Relaxed structures: P63/mmc ZrNi3(10-11) on Fm-3m Cu(100)

2 cells of ZrNi3(10-11) on 10 of Cu(100), with [1-210] along [011]; the film is strained by +1.2% and −3.8% in the plane and +1.1% along its normal. The learned potential PET-MAD placed the film on the substrate, for up to three pairs of terminations. DFT then relaxed up to 6 Å on each side of the interface, with the rest of the substrate held and the rest of the film rigid, and the same atoms of each slab alone.

The interface (70 Cu, 48 Ni and 16 Zr atoms), relaxed in r2SCAN+rVV10:
134
Lattice="5.0479 0 0 0 12.6197 0 0 0 38.4" pbc="T T F"
Cu 0 2.523 7.529
Cu 2.524 2.523 7.529
Cu 0 5.047 7.529
Cu 2.524 5.047 7.529
Cu 0 7.571 7.529
Cu 2.524 7.571 7.529
Cu 0 10.095 7.529
Cu 2.524 10.095 7.529
Cu 0 12.618 7.529
Cu 2.524 12.618 7.529
Cu 1.261 1.261 9.247
Cu 3.785 1.261 9.247
Cu 1.261 3.784 9.247
Cu 3.785 3.784 9.247
Cu 1.261 6.308 9.247
Cu 3.785 6.308 9.247
Cu 1.261 8.832 9.247
Cu 3.785 8.832 9.247
Cu 1.261 11.356 9.247
Cu 3.785 11.356 9.247
Cu 0.001 0.001 11.024
Cu 2.525 0.001 11.024
Cu 0.001 2.525 11.024
Cu 2.525 2.525 11.024
Cu 0.001 5.049 11.024
Cu 2.525 5.049 11.024
Cu 0.001 7.573 11.024
Cu 2.525 7.573 11.024
Cu 0.001 10.097 11.024
Cu 2.525 10.097 11.024
Cu 1.262 1.262 12.778
Cu 3.786 1.262 12.778
Cu 1.262 3.786 12.778
Cu 3.786 3.786 12.778
Cu 1.262 6.31 12.778
Cu 3.786 6.31 12.778
Cu 1.262 8.834 12.778
Cu 3.786 8.834 12.778
Cu 1.262 11.358 12.778
Cu 3.786 11.358 12.778
Cu 0 2.564 14.484
Cu 2.524 2.563 14.481
Cu 0 10.04 14.538
Cu 2.524 10.039 14.542
Cu 0 12.608 14.5
Cu 2.524 12.607 14.503
Cu 0 5.096 14.6
Cu 2.524 5.095 14.607
Cu 0 7.551 14.623
Cu 2.524 7.551 14.618
Cu 1.258 1.316 16.169
Cu 3.789 1.316 16.169
Cu 1.26 11.321 16.213
Cu 3.788 11.321 16.213
Cu 1.257 3.755 16.277
Cu 3.79 3.755 16.277
Cu 1.266 8.818 16.407
Cu 3.781 8.818 16.407
Cu 1.264 6.335 16.534
Cu 3.783 6.335 16.533
Cu 0 0.056 17.798
Cu 2.524 0.102 17.807
Cu 2.523 2.432 18.067
Cu 5.047 2.353 18.139
Cu 0 4.785 18.077
Cu 2.524 4.798 18.081
Cu 0 10.21 18.103
Cu 2.524 10.243 18.058
Cu 0 7.754 18.316
Cu 2.524 7.767 18.417
Ni 1.273 6.041 19.616
Ni 3.774 6.041 19.616
Ni 1.257 11.823 19.559
Ni 3.79 11.823 19.559
Ni 1.228 3.434 19.925
Ni 3.819 3.434 19.925
Ni 1.32 9.415 20.033
Ni 3.727 9.416 20.034
Zr 2.523 1.18 20.745
Ni 5.047 1.289 20.828
Zr 5.047 7.531 21.167
Ni 2.523 7.587 21.174
Ni 5.047 4.855 21.457
Ni 2.523 11.073 21.491
Zr 2.523 4.934 21.624
Zr 0 11.191 21.65
Ni 1.193 2.795 22.439
Ni 3.854 2.795 22.439
Ni 1.343 9.159 22.62
Ni 3.704 9.159 22.62
Ni 1.218 0.384 23.064
Ni 3.829 0.384 23.064
Ni 1.334 6.648 23.23
Ni 3.713 6.648 23.23
Zr 5.047 4.517 24.104
Zr 2.523 10.923 24.143
Ni 2.523 4.665 24.277
Ni 5.047 11.012 24.264
Ni 0 1.887 24.563
Zr 2.524 2.022 24.701
Ni 2.523 8.246 24.661
Zr 0 8.332 24.701
Ni 1.324 6.241 25.698
Ni 3.721 6.24 25.698
Ni 1.197 12.549 25.698
Ni 3.848 12.551 25.698
Ni 1.328 3.733 26.301
Ni 3.716 3.734 26.302
Ni 1.192 10.044 26.302
Ni 3.852 10.043 26.301
Zr 5.046 1.629 27.285
Zr 2.522 7.939 27.285
Ni 2.522 1.744 27.373
Ni 5.046 8.054 27.373
Ni 2.524 5.284 27.808
Zr 0 5.403 27.791
Ni 0 11.594 27.808
Zr 2.524 11.713 27.791
Ni 1.316 3.303 28.836
Ni 3.729 3.301 28.835
Ni 1.206 9.611 28.835
Ni 3.84 9.613 28.836
Ni 1.281 0.747 29.467
Ni 3.763 0.748 29.468
Ni 1.239 7.058 29.468
Ni 3.805 7.057 29.467
Ni 0.001 5.081 30.291
Ni 2.525 11.391 30.291
Zr 2.525 4.957 30.482
Zr 0.001 11.266 30.482
Ni 2.523 2.32 30.73
Ni 5.047 8.63 30.73
Zr 5.047 2.542 30.92
Zr 2.523 8.852 30.92

The strained slab of P63/mmc ZrNi3(10-11) alone (48 Ni and 16 Zr atoms), relaxed in r2SCAN+rVV10:
64
Lattice="5.0479 0 0 0 12.6197 0 0 0 25.6" pbc="T T F"
Ni 1.272 5.672 7.105
Ni 3.773 5.672 7.105
Ni 1.249 11.982 7.105
Ni 3.795 11.982 7.105
Ni 1.187 3.265 7.663
Ni 3.858 3.265 7.663
Ni 1.334 9.575 7.663
Ni 3.711 9.575 7.663
Zr 2.522 1.137 8.492
Ni 5.046 1.255 8.537
Zr 5.046 7.447 8.492
Ni 2.522 7.565 8.537
Ni 5.046 4.856 9.065
Ni 2.522 11.166 9.065
Zr 2.522 4.908 9.174
Zr 5.046 11.218 9.174
Ni 1.189 2.8 10.093
Ni 3.856 2.8 10.092
Ni 1.332 9.11 10.092
Ni 3.713 9.11 10.092
Ni 1.206 0.35 10.697
Ni 3.838 0.35 10.697
Ni 1.314 6.66 10.697
Ni 3.73 6.66 10.697
Zr 5.046 4.559 11.687
Zr 2.522 10.868 11.687
Ni 2.522 4.68 11.822
Ni 5.046 10.99 11.822
Ni 5.046 1.909 12.159
Zr 2.523 2.017 12.249
Ni 2.522 8.219 12.159
Zr 5.047 8.327 12.249
Ni 1.323 6.236 13.246
Ni 3.72 6.234 13.246
Ni 1.196 12.544 13.246
Ni 3.847 12.546 13.246
Ni 1.327 3.728 13.85
Ni 3.851 10.037 13.85
Ni 3.715 3.729 13.85
Ni 1.191 10.038 13.85
Zr 5.045 1.624 14.834
Zr 2.521 7.934 14.834
Ni 2.521 1.738 14.921
Ni 5.045 8.048 14.921
Zr 5.047 5.398 15.339
Zr 2.523 11.708 15.339
Ni 2.523 5.278 15.356
Ni 5.047 11.588 15.356
Ni 1.315 3.297 16.384
Ni 3.728 3.295 16.383
Ni 1.204 9.605 16.383
Ni 3.838 9.607 16.384
Ni 1.28 0.742 17.015
Ni 3.762 0.743 17.016
Ni 1.238 7.053 17.016
Ni 3.804 7.052 17.015
Ni 0 5.076 17.84
Ni 2.524 11.386 17.84
Zr 2.524 4.951 18.03
Zr 0 11.261 18.03
Ni 2.522 2.315 18.278
Ni 5.046 8.625 18.278
Zr 5.046 2.537 18.468
Zr 2.522 8.846 18.468

The interface (70 Cu, 48 Ni and 16 Zr atoms), relaxed in r2SCAN+rVV10:
134
Lattice="5.0479 0 0 0 12.6197 0 0 0 38.4" pbc="T T F"
Cu 0 2.523 7.325
Cu 2.524 2.523 7.325
Cu 0 5.047 7.325
Cu 2.524 5.047 7.325
Cu 0 7.571 7.325
Cu 2.524 7.571 7.325
Cu 0 10.095 7.325
Cu 2.524 10.095 7.325
Cu 0 12.618 7.325
Cu 2.524 12.618 7.325
Cu 1.261 1.261 9.043
Cu 3.785 1.261 9.043
Cu 1.261 3.784 9.043
Cu 3.785 3.784 9.043
Cu 1.261 6.308 9.043
Cu 3.785 6.308 9.043
Cu 1.261 8.832 9.043
Cu 3.785 8.832 9.043
Cu 1.261 11.356 9.043
Cu 3.785 11.356 9.043
Cu 0.001 0.001 10.82
Cu 2.525 0.001 10.82
Cu 0.001 2.525 10.82
Cu 2.525 2.525 10.82
Cu 0.001 5.049 10.82
Cu 2.525 5.049 10.82
Cu 0.001 7.573 10.82
Cu 2.525 7.573 10.82
Cu 0.001 10.097 10.82
Cu 2.525 10.097 10.82
Cu 1.262 1.262 12.574
Cu 3.786 1.262 12.574
Cu 1.262 3.786 12.574
Cu 3.786 3.786 12.574
Cu 1.262 6.31 12.574
Cu 3.786 6.31 12.574
Cu 1.262 8.834 12.574
Cu 3.786 8.834 12.574
Cu 1.262 11.358 12.574
Cu 3.786 11.358 12.574
Cu 2.517 7.547 14.312
Cu 5.041 7.536 14.325
Cu 2.518 10.102 14.254
Cu 5.042 10.094 14.256
Cu 2.517 0.046 14.359
Cu 5.041 0.046 14.362
Cu 2.516 2.514 14.431
Cu 5.04 2.528 14.409
Cu 2.517 5.022 14.387
Cu 5.04 5.036 14.41
Cu 1.251 8.882 15.978
Cu 3.772 8.882 15.978
Cu 1.249 11.29 15.986
Cu 3.776 11.291 15.985
Cu 1.294 6.359 16.148
Cu 3.727 6.359 16.148
Cu 1.251 3.776 16.23
Cu 3.769 3.775 16.231
Cu 1.214 1.234 16.265
Cu 3.804 1.234 16.266
Cu 5.025 7.851 17.748
Cu 2.504 12.3 17.732
Cu 5.03 5.231 17.785
Cu 2.502 7.928 17.791
Cu 5.028 12.142 17.832
Cu 2.503 2.45 17.984
Cu 2.504 4.955 18.12
Cu 5.026 2.682 18.192
Cu 1.21 10.002 18.273
Cu 3.775 10.007 18.272
Ni 1.188 0.842 19.38
Ni 3.8 0.842 19.38
Ni 1.262 6.742 19.404
Ni 3.726 6.742 19.404
Zr 5.009 4.72 20.332
Zr 2.486 11.29 20.301
Ni 5.01 11.408 20.27
Ni 2.486 5.067 20.596
Ni 2.486 8.567 20.596
Zr 5.01 8.712 20.653
Zr 2.487 2.469 20.806
Ni 5.011 2.254 20.88
Ni 1.172 0.286 21.839
Ni 3.796 0.286 21.839
Ni 1.239 6.636 21.856
Ni 3.727 6.636 21.856
Ni 1.148 10.387 22.355
Ni 3.817 10.387 22.355
Ni 1.277 4.064 22.493
Ni 3.689 4.064 22.494
Zr 2.482 8.321 23.371
Ni 5.005 8.416 23.448
Zr 5.006 1.954 23.465
Ni 2.482 2.068 23.496
Ni 2.482 5.661 23.887
Ni 5.005 11.911 23.858
Zr 5.005 5.765 23.987
Zr 2.482 12.031 23.962
Ni 1.283 3.646 24.963
Ni 3.68 3.644 24.963
Ni 1.156 9.954 24.963
Ni 3.807 9.956 24.963
Ni 1.282 1.137 25.563
Ni 3.681 1.137 25.564
Ni 1.157 7.447 25.564
Ni 3.806 7.447 25.563
Zr 2.481 5.358 26.541
Zr 5.005 11.668 26.541
Ni 5.005 5.456 26.645
Ni 2.482 11.766 26.645
Ni 2.483 2.688 27.051
Zr 5.008 2.792 27.078
Ni 5.007 8.998 27.051
Zr 2.484 9.102 27.078
Ni 1.277 0.701 28.107
Ni 3.687 0.699 28.107
Ni 1.163 7.009 28.107
Ni 3.801 7.011 28.107
Ni 1.206 4.471 28.649
Ni 3.757 4.471 28.648
Ni 1.233 10.781 28.648
Ni 3.73 10.781 28.649
Ni 5.007 2.528 29.67
Ni 2.483 8.838 29.67
Zr 2.483 2.341 29.781
Zr 5.006 8.651 29.781
Ni 5.006 5.976 30.033
Ni 2.482 12.285 30.033
Zr 2.482 6.25 30.247
Zr 5.006 12.56 30.247
Ni 1.185 4.145 31.072
Ni 3.785 4.143 31.072
Ni 1.261 10.453 31.072
Ni 3.709 10.455 31.072

The strained slab of P63/mmc ZrNi3(10-11) alone (48 Ni and 16 Zr atoms), relaxed in r2SCAN+rVV10:
64
Lattice="5.0479 0 0 0 12.6197 0 0 0 25.6" pbc="T T F"
Ni 1.159 0.597 7.006
Ni 3.8 0.597 7.006
Ni 1.276 6.907 7.006
Ni 3.683 6.907 7.006
Zr 5.003 4.776 7.75
Zr 2.479 11.086 7.75
Ni 2.479 5.042 8.012
Ni 5.003 11.352 8.012
Zr 2.479 2.394 8.299
Zr 5.003 8.704 8.299
Ni 5.003 2.247 8.378
Ni 2.479 8.556 8.378
Ni 1.197 0.255 9.397
Ni 3.762 0.255 9.397
Ni 1.238 6.565 9.397
Ni 3.721 6.565 9.397
Ni 1.265 4.039 9.943
Ni 3.694 4.039 9.943
Ni 1.17 10.348 9.943
Ni 3.789 10.349 9.943
Zr 5.003 1.953 10.976
Ni 2.479 2.063 11.008
Zr 2.479 8.263 10.976
Ni 5.003 8.373 11.008
Ni 2.479 5.598 11.389
Ni 5.003 11.908 11.389
Zr 5.003 5.713 11.519
Zr 2.479 12.023 11.519
Ni 1.281 3.622 12.5
Ni 3.678 3.62 12.5
Ni 1.154 9.93 12.5
Ni 3.805 9.932 12.5
Ni 1.28 1.113 13.101
Ni 3.678 1.113 13.102
Ni 1.154 7.423 13.102
Ni 3.804 7.423 13.101
Zr 2.479 5.335 14.079
Zr 5.003 11.644 14.079
Ni 5.003 5.433 14.182
Ni 2.479 11.742 14.182
Ni 2.481 2.664 14.588
Zr 5.005 2.768 14.616
Ni 5.005 8.974 14.588
Zr 2.481 9.078 14.616
Ni 1.274 0.677 15.645
Ni 3.685 0.675 15.644
Ni 1.161 6.985 15.644
Ni 3.798 6.987 15.645
Ni 1.204 4.447 16.187
Ni 3.755 4.447 16.186
Ni 1.231 10.757 16.186
Ni 3.728 10.757 16.187
Ni 5.004 2.504 17.207
Ni 2.481 8.814 17.207
Zr 2.48 2.317 17.319
Zr 5.004 8.627 17.319
Ni 5.004 5.952 17.571
Ni 2.48 12.261 17.571
Zr 2.48 6.226 17.785
Zr 5.004 12.536 17.785
Ni 1.182 4.121 18.609
Ni 3.783 4.119 18.61
Ni 1.259 10.429 18.61
Ni 3.706 10.431 18.609

The interface (70 Cu, 48 Ni and 16 Zr atoms), relaxed in r2SCAN+rVV10:
134
Lattice="5.0479 0 0 0 12.6197 0 0 0 38.4" pbc="T T F"
Cu 0 2.523 7.362
Cu 2.524 2.523 7.362
Cu 0 5.047 7.362
Cu 2.524 5.047 7.362
Cu 0 7.571 7.362
Cu 2.524 7.571 7.362
Cu 0 10.095 7.362
Cu 2.524 10.095 7.362
Cu 0 12.618 7.362
Cu 2.524 12.618 7.362
Cu 1.261 1.261 9.08
Cu 3.785 1.261 9.08
Cu 1.261 3.784 9.08
Cu 3.785 3.784 9.08
Cu 1.261 6.308 9.08
Cu 3.785 6.308 9.08
Cu 1.261 8.832 9.08
Cu 3.785 8.832 9.08
Cu 1.261 11.356 9.08
Cu 3.785 11.356 9.08
Cu 0.001 0.001 10.857
Cu 2.525 0.001 10.857
Cu 0.001 2.525 10.857
Cu 2.525 2.525 10.857
Cu 0.001 5.049 10.857
Cu 2.525 5.049 10.857
Cu 0.001 7.573 10.857
Cu 2.525 7.573 10.857
Cu 0.001 10.097 10.857
Cu 2.525 10.097 10.857
Cu 1.262 1.262 12.611
Cu 3.786 1.262 12.611
Cu 1.262 3.786 12.611
Cu 3.786 3.786 12.611
Cu 1.262 6.31 12.611
Cu 3.786 6.31 12.611
Cu 1.262 8.834 12.611
Cu 3.786 8.834 12.611
Cu 1.262 11.358 12.611
Cu 3.786 11.358 12.611
Cu 0.005 5.006 14.347
Cu 2.519 5.006 14.347
Cu 2.525 7.594 14.347
Cu 5.047 7.594 14.346
Cu 0 0.012 14.446
Cu 2.523 0.012 14.446
Cu 2.524 2.492 14.42
Cu 5.047 2.492 14.42
Cu 2.528 10.141 14.355
Cu 5.044 10.141 14.356
Cu 1.262 6.273 16.02
Cu 3.786 6.303 16.014
Cu 1.262 8.909 16.035
Cu 3.785 3.793 16.137
Cu 3.786 8.896 16.114
Cu 1.261 3.768 16.187
Cu 1.262 11.339 16.226
Cu 3.786 11.305 16.206
Cu 1.262 1.27 16.297
Cu 3.785 1.256 16.278
Cu 0.045 7.588 17.667
Cu 2.48 7.587 17.666
Cu 2.535 5.161 17.871
Cu 5.036 5.161 17.871
Cu 2.55 2.659 18.035
Cu 5.02 2.659 18.034
Cu 2.552 12.485 17.996
Cu 5.019 12.486 17.996
Cu 0.027 9.953 18.11
Cu 2.495 9.951 18.111
Ni 3.786 4.123 19.735
Ni 3.785 1.323 19.788
Ni 1.262 7.466 19.775
Zr 1.262 1.153 19.901
Zr 3.786 7 19.87
Ni 1.262 11.097 19.977
Zr 3.786 11.218 20.231
Zr 1.262 4.752 20.256
Ni 0.042 9.069 21.122
Ni 2.482 9.07 21.122
Ni 2.576 2.751 21.35
Ni 4.996 2.751 21.35
Ni 2.603 0.263 21.871
Ni 4.968 0.263 21.871
Ni 0.115 6.605 21.906
Ni 2.409 6.605 21.906
Zr 3.786 4.524 22.783
Zr 1.262 10.768 22.764
Ni 1.262 4.572 22.913
Ni 3.786 10.889 22.888
Ni 3.786 1.829 23.35
Ni 1.262 8.194 23.327
Zr 3.786 8.277 23.372
Zr 1.262 1.902 23.471
Ni 0.058 6.149 24.372
Ni 2.466 6.149 24.372
Ni 2.587 12.424 24.372
Ni 4.984 12.424 24.372
Ni 0.063 3.647 24.982
Ni 2.461 3.647 24.983
Ni 2.586 9.957 24.982
Ni 4.985 9.957 24.983
Zr 3.785 1.554 25.98
Zr 1.261 7.864 25.98
Ni 1.261 1.648 26.064
Ni 3.785 7.958 26.064
Ni 1.262 5.195 26.405
Ni 3.786 11.505 26.405
Zr 3.787 5.309 26.532
Zr 1.263 11.619 26.532
Ni 0.055 3.202 27.525
Ni 2.467 3.2 27.526
Ni 2.579 9.512 27.525
Ni 4.991 9.51 27.526
Ni 0.07 0.749 28.116
Ni 2.451 0.749 28.118
Ni 2.594 7.059 28.116
Ni 4.975 7.059 28.118
Zr 1.26 4.954 29.048
Zr 3.784 11.264 29.048
Ni 3.784 5.022 29.156
Ni 1.26 11.332 29.156
Ni 1.262 2.272 29.668
Zr 3.786 2.381 29.741
Ni 3.785 8.582 29.668
Zr 1.262 8.691 29.741
Ni 0.062 0.255 30.585
Ni 2.461 0.255 30.587
Ni 2.586 6.565 30.585
Ni 4.984 6.565 30.587
Ni 0.04 4.159 31.095
Ni 2.485 4.161 31.096
Ni 2.564 10.469 31.095
Ni 5.008 10.471 31.096

The strained slab of P63/mmc ZrNi3(10-11) alone (48 Ni and 16 Zr atoms), relaxed in r2SCAN+rVV10:
64
Lattice="5.0479 0 0 0 12.6197 0 0 0 25.6" pbc="T T F"
Zr 1.262 1.076 7.113
Zr 3.786 7.386 7.113
Ni 3.786 1.231 7.283
Ni 1.262 7.541 7.283
Zr 1.262 4.943 7.585
Zr 3.787 11.253 7.585
Ni 3.786 4.796 7.759
Ni 1.262 11.106 7.759
Ni 2.562 2.82 8.572
Ni 5.01 2.821 8.572
Ni 0.038 9.13 8.572
Ni 2.486 9.13 8.572
Ni 2.57 0.287 9.209
Ni 5.003 0.287 9.209
Ni 0.046 6.597 9.209
Ni 2.479 6.597 9.209
Ni 1.262 4.62 10.23
Ni 3.786 10.93 10.23
Zr 3.786 4.49 10.262
Zr 1.262 10.8 10.262
Ni 3.786 1.838 10.663
Ni 1.262 8.148 10.663
Zr 1.262 1.968 10.762
Zr 3.786 8.277 10.762
Ni 0.066 6.17 11.742
Ni 2.458 6.17 11.743
Ni 2.59 12.48 11.742
Ni 4.982 12.48 11.743
Ni 0.062 3.66 12.355
Ni 2.46 3.66 12.356
Ni 2.586 9.97 12.355
Ni 4.984 9.97 12.356
Zr 3.785 1.567 13.353
Ni 1.26 1.661 13.437
Zr 1.261 7.877 13.353
Ni 3.784 7.971 13.437
Ni 1.262 5.208 13.777
Ni 3.786 11.518 13.777
Zr 3.787 5.322 13.905
Zr 1.263 11.632 13.905
Ni 0.054 3.215 14.898
Ni 2.467 3.213 14.899
Ni 2.578 9.525 14.898
Ni 4.991 9.523 14.899
Ni 0.069 0.762 15.489
Ni 2.451 0.762 15.491
Ni 2.593 7.072 15.489
Ni 4.975 7.072 15.491
Zr 1.26 4.967 16.421
Zr 3.784 11.277 16.421
Ni 3.783 5.035 16.529
Ni 1.26 11.345 16.529
Ni 1.261 2.285 17.041
Ni 3.785 8.595 17.041
Zr 3.786 2.394 17.114
Zr 1.262 8.704 17.114
Ni 0.061 0.268 17.958
Ni 2.46 0.268 17.96
Ni 2.586 6.578 17.958
Ni 4.984 6.577 17.96
Ni 0.04 4.172 18.468
Ni 2.484 4.174 18.468
Ni 2.563 10.482 18.468
Ni 5.008 10.484 18.468
